Relaxed structures: I4/mmm TiH2(101) on Pmc21 AlGaN2(100) [wurtzite (11-20)]

10 cells of TiH2(101) on 3 of AlGaN2(100), with [1-3-1] along [010]; the film is strained by +1.7% and −2.8% in the plane and +0.4% along its normal. The learned potential PET-MAD placed the film on the substrate, for up to three pairs of terminations. DFT then relaxed up to 6 Å on each side of the interface, with the rest of the substrate held and the rest of the film rigid, and the same atoms of each slab alone.

The interface (36 Al, 36 Ga, 80 H, 72 N and 40 Ti atoms), relaxed in r2SCAN+rVV10:
264
Lattice="0 5.4351 0 -15.2632 0 0 0 0 40.96" pbc="T T F"
N -12.029 1.844 6.525
N -6.941 1.844 6.525
N -1.853 1.844 6.525
N -14.574 3.591 6.525
N -9.486 3.591 6.525
N -4.398 3.591 6.525
Al -10.269 1.993 6.737
Al -5.181 1.993 6.737
Al -0.094 1.993 6.737
Al -12.814 3.441 6.74
Al -7.726 3.441 6.74
Al -2.639 3.441 6.74
Ga -12.71 0.9 8.041
Ga -7.622 0.9 8.041
Ga -2.534 0.9 8.041
Ga -15.253 4.534 8.042
Ga -10.166 4.534 8.042
Ga -5.078 4.534 8.042
N -14.666 0.937 8.093
N -9.578 0.937 8.093
N -4.49 0.937 8.093
N -12.123 4.497 8.095
N -7.035 4.497 8.095
N -1.947 4.497 8.095
Al -15.261 1.819 9.683
N -12.069 1.841 9.659
Al -10.173 1.819 9.683
N -6.981 1.841 9.659
Al -5.085 1.819 9.683
N -1.893 1.841 9.659
N -14.613 3.593 9.659
Al -12.718 3.615 9.684
N -9.526 3.593 9.659
Al -7.63 3.615 9.684
N -4.438 3.593 9.659
Al -2.542 3.615 9.684
N -14.675 0.94 11.236
Ga -12.716 0.913 11.233
N -9.587 0.94 11.236
Ga -7.629 0.913 11.233
N -4.5 0.94 11.236
Ga -2.541 0.913 11.233
Ga -15.26 4.521 11.233
N -12.131 4.494 11.237
Ga -10.172 4.521 11.233
N -7.043 4.494 11.237
Ga -5.084 4.521 11.233
N -1.956 4.494 11.237
Al -10.176 1.816 12.802
Al -5.088 1.816 12.802
Al 0 1.816 12.802
N -12.064 1.854 12.802
N -6.976 1.854 12.802
N -1.889 1.854 12.802
N -14.608 3.581 12.802
Al -12.72 3.619 12.802
N -9.52 3.581 12.802
Al -7.632 3.619 12.802
N -4.433 3.581 12.802
Al -2.544 3.619 12.802
N -14.683 0.944 14.372
Ga -12.722 0.915 14.372
N -9.595 0.944 14.372
Ga -7.634 0.915 14.372
N -4.507 0.944 14.372
Ga -2.546 0.915 14.372
N -12.139 4.491 14.372
Ga -10.178 4.52 14.372
N -7.051 4.491 14.372
Ga -5.09 4.52 14.372
N -1.963 4.491 14.372
Ga -0.002 4.52 14.372
Al -10.176 1.816 15.943
Al -5.088 1.816 15.943
Al 0 1.816 15.943
N -12.064 1.854 15.943
N -6.976 1.854 15.943
N -1.889 1.854 15.943
N -14.608 3.581 15.943
Al -12.72 3.619 15.943
N -9.52 3.581 15.943
Al -7.632 3.619 15.943
N -4.433 3.581 15.943
Al -2.544 3.619 15.943
N -14.683 0.944 17.514
Ga -12.722 0.915 17.514
N -9.595 0.944 17.514
Ga -7.634 0.915 17.514
N -4.507 0.944 17.514
Ga -2.546 0.915 17.514
N -12.139 4.491 17.514
Ga -10.178 4.52 17.514
N -7.051 4.491 17.514
Ga -5.09 4.52 17.514
N -1.963 4.491 17.514
Ga -0.002 4.52 17.514
N -12.075 1.849 19.095
Al -10.184 1.823 19.075
Al -5.084 1.819 19.099
N -1.891 1.844 19.083
Al 0.001 1.81 19.089
N -6.976 1.851 19.081
N -14.617 3.58 19.083
Al -12.727 3.62 19.096
N -9.522 3.585 19.064
Al -7.631 3.616 19.07
N -4.434 3.59 19.095
Al -2.544 3.613 19.083
Ga -7.637 0.908 20.64
Ga -2.546 0.897 20.644
N -9.595 0.951 20.636
Ga -10.2 4.544 20.601
N -7.039 4.5 20.621
N -14.686 0.93 20.661
Ga -12.73 0.914 20.679
N -4.5 0.957 20.685
N -12.146 4.493 20.67
Ga -5.088 4.535 20.669
N -1.963 4.476 20.655
Ga 0 4.509 20.658
N -9.514 3.579 22.116
Al -15.251 1.798 22.242
Al -10.203 1.844 22.194
N -1.884 1.844 22.209
N -6.95 1.866 22.195
N -14.572 3.554 22.205
Al -7.643 3.605 22.158
Al -2.566 3.594 22.221
N -12.078 1.85 22.256
Al -5.067 1.837 22.29
Al -12.678 3.626 22.299
N -4.452 3.611 22.267
Ga -10.075 4.551 23.649
Ga -2.529 0.845 23.712
Ga -7.618 0.943 23.722
N -9.552 1.021 23.712
N -7.146 4.503 23.687
N -1.92 4.468 23.71
N -14.722 0.919 23.822
Ga -15.242 4.445 23.754
N -12.021 4.531 23.819
Ga -5.152 4.543 23.848
Ga -12.705 0.917 23.873
N -4.498 0.982 23.876
H -1.913 2.434 25.181
H -7.757 2.522 25.203
H -11.103 2.556 25.324
H -13.796 2.674 25.413
H -4.842 2.749 25.456
Ti -7.75 4.366 25.626
H -3.47 5.123 25.602
Ti -9.422 1.618 25.667
Ti -0.202 1.645 25.69
Ti -1.851 4.29 25.712
H -9.419 5.194 25.671
H -6.131 5.252 25.694
H -0.304 5.262 25.76
H -12.515 0.033 25.919
Ti -3.408 1.574 26.013
Ti -11.037 4.357 26.003
Ti -6.31 1.634 26.075
Ti -13.991 4.413 26.14
Ti -12.438 1.815 26.407
Ti -4.786 4.213 26.5
H -7.891 0.746 26.643
H -1.796 0.756 26.63
H -9.398 3.414 26.565
H -0.307 3.389 26.642
H -14.045 0.843 26.73
H -10.885 0.787 26.686
H -4.85 0.694 26.821
H -3.193 3.324 26.752
H -6.45 3.415 26.752
H -12.494 3.579 26.824
H -9.406 1.606 27.9
H -0.299 1.615 27.893
H -7.925 4.345 27.905
H -1.784 4.327 27.927
H -6.395 1.643 27.985
H -3.318 1.629 27.973
H -14.033 4.398 28.032
H -10.942 4.401 27.965
H -12.487 1.643 28.209
H -4.857 4.365 28.286
Ti -7.917 0.697 28.578
Ti -1.801 0.69 28.569
Ti -9.438 3.414 28.551
Ti -0.284 3.411 28.591
Ti -14.08 0.745 28.693
Ti -10.893 0.727 28.673
Ti -4.851 0.76 28.719
Ti -6.453 3.441 28.689
Ti -3.264 3.418 28.688
Ti -12.476 3.498 28.712
H -14.018 2.538 29.319
H -10.937 2.529 29.315
H -7.948 2.483 29.285
H -4.855 2.537 29.333
H -1.762 2.468 29.284
H -9.404 5.197 29.278
H -6.397 5.243 29.315
H -3.305 5.231 29.318
H -0.303 5.203 29.291
H -12.482 5.278 29.313
H -14 0.692 30.589
H -10.947 0.692 30.589
H -7.894 0.692 30.589
H -4.842 0.692 30.589
H -1.789 0.692 30.589
H -12.473 3.41 30.589
H -9.421 3.41 30.589
H -6.368 3.41 30.589
H -3.315 3.41 30.589
H -0.263 3.41 30.589
Ti -13.993 2.482 31.218
Ti -10.94 2.482 31.218
Ti -7.887 2.482 31.218
Ti -4.835 2.482 31.218
Ti -1.782 2.482 31.218
Ti -12.466 5.2 31.218
Ti -9.414 5.2 31.218
Ti -6.361 5.2 31.218
Ti -3.308 5.2 31.218
Ti -0.256 5.2 31.218
H -12.458 1.551 31.883
H -9.406 1.551 31.883
H -6.353 1.551 31.883
H -3.3 1.551 31.883
H -0.248 1.551 31.883
H -13.985 4.269 31.883
H -10.932 4.269 31.883
H -7.879 4.269 31.883
H -4.827 4.269 31.883
H -1.774 4.269 31.883
H -13.95 2.445 33.125
H -10.897 2.445 33.125
H -7.845 2.445 33.125
H -4.792 2.445 33.125
H -1.74 2.445 33.125
H -12.424 5.163 33.125
H -9.371 5.163 33.125
H -6.318 5.163 33.125
H -3.266 5.163 33.125
H -0.213 5.163 33.125
Ti -12.421 1.517 33.727
Ti -9.368 1.517 33.727
Ti -6.315 1.517 33.727
Ti -3.263 1.517 33.727
Ti -0.21 1.517 33.727
Ti -13.947 4.235 33.727
Ti -10.894 4.235 33.727
Ti -7.842 4.235 33.727
Ti -4.789 4.235 33.727
Ti -1.736 4.235 33.727
H -13.947 0.604 34.512
H -10.894 0.604 34.512
H -7.841 0.604 34.512
H -4.789 0.604 34.512
H -1.736 0.604 34.512
H -12.42 3.321 34.512
H -9.368 3.321 34.512
H -6.315 3.321 34.512
H -3.262 3.321 34.512
H -0.21 3.321 34.512

The strained slab of I4/mmm TiH2(101) alone (80 H and 40 Ti atoms), relaxed in r2SCAN+rVV10:
120
Lattice="0 5.4351 0 -15.2632 0 0 0 0 22.4" pbc="T T F"
H -14.096 2.672 6.497
H -11.043 2.672 6.497
H -7.99 2.672 6.497
H -4.938 2.671 6.497
H -1.885 2.671 6.496
H -12.569 5.389 6.497
H -9.517 5.39 6.498
H -6.464 5.389 6.497
H -3.411 5.389 6.496
H -0.359 5.389 6.497
Ti -12.57 1.756 7.341
Ti -9.518 1.757 7.342
Ti -6.465 1.756 7.341
Ti -3.412 1.755 7.341
Ti -0.36 1.756 7.341
Ti -14.097 4.474 7.341
Ti -11.044 4.474 7.342
Ti -7.991 4.474 7.341
Ti -4.938 4.473 7.341
Ti -1.886 4.473 7.341
H -14.092 0.824 7.954
H -11.039 0.825 7.954
H -7.987 0.825 7.954
H -4.934 0.824 7.954
H -1.881 0.824 7.954
H -12.566 3.542 7.954
H -9.513 3.542 7.954
H -6.46 3.542 7.954
H -3.408 3.541 7.954
H -0.355 3.541 7.954
H -12.543 1.694 9.223
H -9.491 1.694 9.224
H -6.438 1.694 9.223
H -3.385 1.694 9.223
H -0.333 1.694 9.223
H -14.07 4.411 9.223
H -11.017 4.412 9.224
H -7.964 4.412 9.223
H -4.911 4.411 9.223
H -1.859 4.411 9.223
Ti -14.066 0.762 9.914
Ti -11.013 0.762 9.914
Ti -7.96 0.762 9.914
Ti -4.907 0.761 9.914
Ti -1.855 0.761 9.914
Ti -12.54 3.479 9.914
Ti -9.487 3.48 9.914
Ti -6.434 3.479 9.914
Ti -3.381 3.479 9.914
Ti -0.329 3.479 9.914
H -14.058 2.546 10.555
H -11.005 2.547 10.555
H -7.953 2.547 10.555
H -4.9 2.546 10.555
H -1.848 2.546 10.555
H -12.532 5.264 10.555
H -9.479 5.264 10.555
H -6.426 5.264 10.555
H -3.374 5.264 10.555
H -0.321 5.264 10.555
H -14.023 0.687 11.837
H -10.97 0.687 11.837
H -7.917 0.687 11.837
H -4.865 0.687 11.837
H -1.812 0.687 11.837
H -12.496 3.405 11.837
H -9.444 3.405 11.837
H -6.391 3.405 11.837
H -3.338 3.405 11.837
H -0.286 3.405 11.837
Ti -14.016 2.478 12.465
Ti -10.963 2.478 12.465
Ti -7.91 2.478 12.465
Ti -4.858 2.478 12.465
Ti -1.805 2.478 12.465
Ti -12.489 5.195 12.465
Ti -9.437 5.195 12.465
Ti -6.384 5.195 12.465
Ti -3.331 5.195 12.465
Ti -0.279 5.195 12.465
H -12.481 1.546 13.13
H -9.429 1.546 13.13
H -6.376 1.546 13.13
H -3.323 1.546 13.13
H -0.271 1.546 13.13
H -14.008 4.264 13.13
H -10.955 4.264 13.13
H -7.902 4.264 13.13
H -4.85 4.264 13.13
H -1.797 4.264 13.13
H -13.973 2.441 14.373
H -10.92 2.441 14.373
H -7.868 2.441 14.373
H -4.815 2.441 14.373
H -1.762 2.441 14.373
H -12.447 5.158 14.373
H -9.394 5.158 14.373
H -6.341 5.158 14.373
H -3.289 5.158 14.373
H -0.236 5.158 14.373
Ti -12.444 1.512 14.975
Ti -9.391 1.512 14.975
Ti -6.338 1.512 14.975
Ti -3.286 1.512 14.975
Ti -0.233 1.512 14.975
Ti -13.97 4.23 14.975
Ti -10.917 4.23 14.975
Ti -7.865 4.23 14.975
Ti -4.812 4.23 14.975
Ti -1.759 4.23 14.975
H -13.97 0.599 15.759
H -10.917 0.599 15.759
H -7.864 0.599 15.759
H -4.812 0.599 15.759
H -1.759 0.599 15.759
H -12.443 3.316 15.759
H -9.391 3.316 15.759
H -6.338 3.316 15.759
H -3.285 3.316 15.759
H -0.233 3.316 15.759

The interface (36 Al, 36 Ga, 80 H, 72 N and 40 Ti atoms), relaxed in r2SCAN+rVV10:
264
Lattice="0 5.4351 0 -15.2632 0 0 0 0 40.96" pbc="T T F"
N -14.648 0.947 6.517
N -9.56 0.947 6.517
N -4.472 0.947 6.517
N -12.105 4.485 6.517
N -7.017 4.485 6.517
N -1.93 4.485 6.517
Ga -12.839 0.736 6.697
Ga -7.752 0.736 6.697
Ga -2.664 0.736 6.697
Ga -10.296 4.695 6.697
Ga -5.208 4.695 6.697
Ga -0.12 4.695 6.697
Al -15.259 1.836 8.025
N -12.06 1.845 8.05
Al -10.171 1.836 8.025
N -6.972 1.845 8.05
Al -5.084 1.836 8.025
N -1.884 1.845 8.05
Al -12.718 3.597 8.024
Al -7.631 3.597 8.024
Al -2.543 3.597 8.024
N -14.607 3.588 8.051
N -9.519 3.588 8.051
N -4.431 3.588 8.051
N -14.685 0.953 9.627
N -9.597 0.953 9.627
N -4.509 0.953 9.627
N -12.142 4.481 9.626
N -7.054 4.481 9.626
N -1.966 4.481 9.626
Ga -12.723 0.906 9.65
Ga -7.635 0.906 9.65
Ga -2.547 0.906 9.65
Ga -10.18 4.528 9.651
Ga -5.092 4.528 9.651
Ga -0.004 4.528 9.651
N -12.069 1.85 11.2
Al -10.177 1.818 11.201
N -6.981 1.85 11.2
Al -5.09 1.818 11.201
N -1.894 1.85 11.2
Al -0.002 1.818 11.201
N -14.614 3.585 11.2
Al -12.722 3.617 11.201
N -9.526 3.585 11.2
Al -7.634 3.617 11.201
N -4.438 3.585 11.2
Al -2.546 3.617 11.201
N -14.683 0.944 12.769
Ga -12.722 0.915 12.769
N -9.595 0.944 12.769
Ga -7.634 0.915 12.769
N -4.507 0.944 12.769
Ga -2.546 0.915 12.769
N -12.139 4.491 12.769
Ga -10.178 4.52 12.769
N -7.051 4.491 12.769
Ga -5.09 4.52 12.769
N -1.963 4.491 12.769
Ga -0.002 4.52 12.769
Al -10.176 1.816 14.34
Al -5.088 1.816 14.34
Al 0 1.816 14.34
N -12.064 1.854 14.34
N -6.976 1.854 14.34
N -1.889 1.854 14.34
N -14.608 3.581 14.34
Al -12.72 3.619 14.34
N -9.52 3.581 14.34
Al -7.632 3.619 14.34
N -4.433 3.581 14.34
Al -2.544 3.619 14.34
N -14.683 0.944 15.911
Ga -12.722 0.915 15.911
N -9.595 0.944 15.911
Ga -7.634 0.915 15.911
N -4.507 0.944 15.911
Ga -2.546 0.915 15.911
N -12.139 4.491 15.911
Ga -10.178 4.52 15.911
N -7.051 4.491 15.911
Ga -5.09 4.52 15.911
N -1.963 4.491 15.911
Ga -0.002 4.52 15.911
Al -10.176 1.816 17.482
Al -5.088 1.816 17.482
Al 0 1.816 17.482
N -12.064 1.854 17.482
N -6.976 1.854 17.482
N -1.889 1.854 17.482
N -14.608 3.581 17.482
Al -12.72 3.619 17.482
N -9.52 3.581 17.482
Al -7.632 3.619 17.482
N -4.433 3.581 17.482
Al -2.544 3.619 17.482
N -14.679 0.933 19.04
N -9.587 0.942 19.035
Ga -7.629 0.91 19.038
Ga -2.544 0.905 19.05
Ga -10.18 4.526 19.046
N -7.042 4.493 19.042
N -1.958 4.484 19.048
Ga 0.001 4.515 19.046
Ga -12.722 0.912 19.06
N -4.502 0.94 19.064
N -12.138 4.487 19.067
Ga -5.084 4.515 19.066
Al -15.257 1.803 20.604
N -12.067 1.838 20.642
Al -10.181 1.837 20.578
N -6.971 1.844 20.602
Al -5.083 1.814 20.64
N -1.892 1.82 20.634
N -14.612 3.571 20.612
Al -12.723 3.606 20.641
N -9.522 3.602 20.618
Al -7.624 3.609 20.596
Al -2.543 3.591 20.601
N -4.43 3.584 20.651
N -14.632 0.909 22.144
Ga -7.641 0.873 22.14
N -9.582 0.954 22.121
N -6.996 4.49 22.147
Ga -2.559 0.863 22.213
N -12.146 4.46 22.248
N -1.962 4.462 22.167
Ga -0.002 4.515 22.178
Ga -10.2 4.565 22.191
Ga -12.674 0.887 22.263
N -4.513 0.953 22.25
Ga -5.046 4.522 22.27
Al -10.129 1.941 23.591
Al -2.535 3.483 23.645
Al -7.627 3.573 23.617
Al -15.239 1.794 23.651
N -7.062 1.817 23.681
N -1.817 1.784 23.713
N -14.654 3.568 23.721
N -9.457 3.668 23.684
N -11.978 1.831 23.815
Al -5.176 1.852 23.79
Al -12.774 3.53 23.793
N -4.413 3.576 23.86
H -1.835 4.842 25.002
H -7.559 4.957 25.049
H -9.351 2.134 25.344
H -10.979 5.068 25.316
H -13.559 5.165 25.357
H -0.088 2.295 25.547
H -4.679 5.3 25.462
H -3.363 2.243 25.556
H -5.923 2.309 25.62
Ti -1.722 1.407 25.742
Ti -7.59 1.452 25.67
Ti -9.29 4.12 25.739
Ti -15.229 4.186 25.683
H -12.331 2.583 25.874
Ti -10.883 1.421 26.083
Ti -13.792 1.504 26.138
Ti -3.246 4.136 26.087
Ti -6.139 4.171 26.075
Ti -4.637 1.319 26.522
Ti -12.267 4.301 26.47
H -9.224 0.476 26.562
H -0.141 0.48 26.612
H -7.741 3.208 26.602
H -1.625 3.231 26.599
H -10.72 3.255 26.726
H -3.04 0.435 26.772
H -6.291 0.49 26.765
H -4.698 3.218 26.843
H -13.877 3.337 26.765
H -12.345 0.636 26.86
H -7.777 1.376 27.901
H -1.634 1.377 27.92
H -9.254 4.081 27.895
H -0.15 4.101 27.901
H -13.886 1.446 28.029
H -10.79 1.44 28.005
H -6.252 4.122 27.982
H -3.164 4.12 28.005
H -4.71 1.406 28.301
H -12.333 4.126 28.253
Ti -9.287 0.438 28.564
Ti -0.139 0.459 28.589
Ti -7.767 3.157 28.571
Ti -1.649 3.161 28.572
Ti -12.33 0.549 28.74
Ti -6.308 0.48 28.697
Ti -3.111 0.472 28.714
Ti -13.938 3.233 28.7
Ti -10.732 3.205 28.711
Ti -4.708 3.242 28.741
H -9.255 2.22 29.289
H -0.166 2.242 29.292
H -12.349 2.326 29.328
H -6.264 2.274 29.324
H -3.171 2.275 29.329
H -7.805 4.941 29.288
H -1.623 4.939 29.293
H -13.891 5.017 29.327
H -10.8 5.001 29.328
H -4.722 5.016 29.341
H -12.386 0.415 30.597
H -9.334 0.415 30.597
H -6.281 0.415 30.597
H -3.228 0.415 30.597
H -0.176 0.415 30.597
H -13.913 3.133 30.597
H -10.86 3.133 30.597
H -7.807 3.133 30.597
H -4.755 3.133 30.597
H -1.702 3.133 30.597
Ti -12.393 2.205 31.225
Ti -9.341 2.205 31.225
Ti -6.288 2.205 31.225
Ti -3.235 2.205 31.225
Ti -0.183 2.205 31.225
Ti -13.92 4.923 31.225
Ti -10.867 4.923 31.225
Ti -7.814 4.923 31.225
Ti -4.762 4.923 31.225
Ti -1.709 4.923 31.225
H -13.928 1.274 31.89
H -10.875 1.274 31.89
H -7.822 1.274 31.89
H -4.77 1.274 31.89
H -1.717 1.274 31.89
H -12.401 3.991 31.89
H -9.349 3.991 31.89
H -6.296 3.991 31.89
H -3.243 3.991 31.89
H -0.191 3.991 31.89
H -12.436 2.168 33.133
H -9.383 2.168 33.133
H -6.331 2.168 33.133
H -3.278 2.168 33.133
H -0.225 2.168 33.133
H -13.962 4.886 33.133
H -10.91 4.886 33.133
H -7.857 4.886 33.133
H -4.804 4.886 33.133
H -1.752 4.886 33.133
Ti -13.965 1.24 33.735
Ti -10.913 1.24 33.735
Ti -7.86 1.24 33.735
Ti -4.808 1.24 33.735
Ti -1.755 1.24 33.735
Ti -12.439 3.957 33.735
Ti -9.386 3.957 33.735
Ti -6.334 3.957 33.735
Ti -3.281 3.957 33.735
Ti -0.229 3.957 33.735
H -12.439 0.326 34.52
H -9.387 0.326 34.52
H -6.334 0.326 34.52
H -3.281 0.326 34.52
H -0.229 0.326 34.52
H -13.966 3.044 34.52
H -10.913 3.044 34.52
H -7.86 3.044 34.52
H -4.808 3.044 34.52
H -1.755 3.044 34.52
